CoRh3Bi4P4 (P1)

CoRh3Bi4P4 was derived from RhAsP (P21/c; itself a constructed crystal) by replacing 25% of the Rh by Co in an ordered pattern, then replacing As by Bi.

VASP relaxed the cell in r2SCAN, with PBE PAW potentials (P, Co, Rh_pv, Bi_d), a 450 eV cutoff, Gaussian smearing of 0.1 eV. That geometry also served for rev-vdW-DF2 (VASP). A copy was also relaxed with the machine-learned potential MACE-MPA-0.

Computing times, on virtual CPUs of a shared AMD EPYC server
Method | k-points | One run
r2SCAN (VASP) | 6×5×6 | not given
r2SCAN (GPAW) | 6×5×6 | 14 min on 8 CPUs
rev-vdW-DF2 (VASP) | 6×5×6 | not given
MVS (VASP) | 6×5×6 | not given
LAK (VASP) | 6×5×6 | not given
MACE-MPA-0 | n/a | under 1 s on 1 CPU
One run is the wall time to compute the 12-atom cell from scratch, at fixed geometry with those k-points, plus any analysis of its bands, orbitals and charges, which differs between methods.

The properties listed below are for a state with no moment on Co. The formation energy's elemental references include orthorhombic P. The density of states is a broadened average over interpolated bands, and can be 20% or more from the value at the Fermi level itself.

Formation energy (eV/atom): r2SCAN gives −0.375, MACE-MPA-0 gives −0.348
Volume per atom (Å³): r2SCAN gives 19.23, MACE-MPA-0 gives 19.73
Bulk modulus (GPa): MACE-MPA-0 gives 97
Density of states within 0.4 eV of E_F (states/eV per atom): r2SCAN gives 0.22, rev-vdW-DF2 gives 0.28

It has no band gap in r2SCAN.

At 0 K, MACE-MPA-0 finds no imaginary vibration at the zone centre.

The crystal is triclinic (P1). Its primitive cell in extended XYZ format, in Å:
12
Lattice="6.3576 0.0003 -0.0468 0.0002 6.2636 -0.0014 -2.5119 -0.0014 5.8128" pbc="T T T"
P -1.181 0.872 4.922
P 5.085 5.404 0.942
P 3.776 4.019 3.822
P 0.083 2.18 1.923
Bi 1.797 3.947 0.838
Bi 2.035 2.355 4.93
Bi 3.241 0.775 2.001
Bi 0.551 5.495 3.692
Co 0.708 0.164 1.147
Rh 3.12 6.118 4.61
Rh 4.375 3.281 1.692
Rh -0.517 2.966 4.069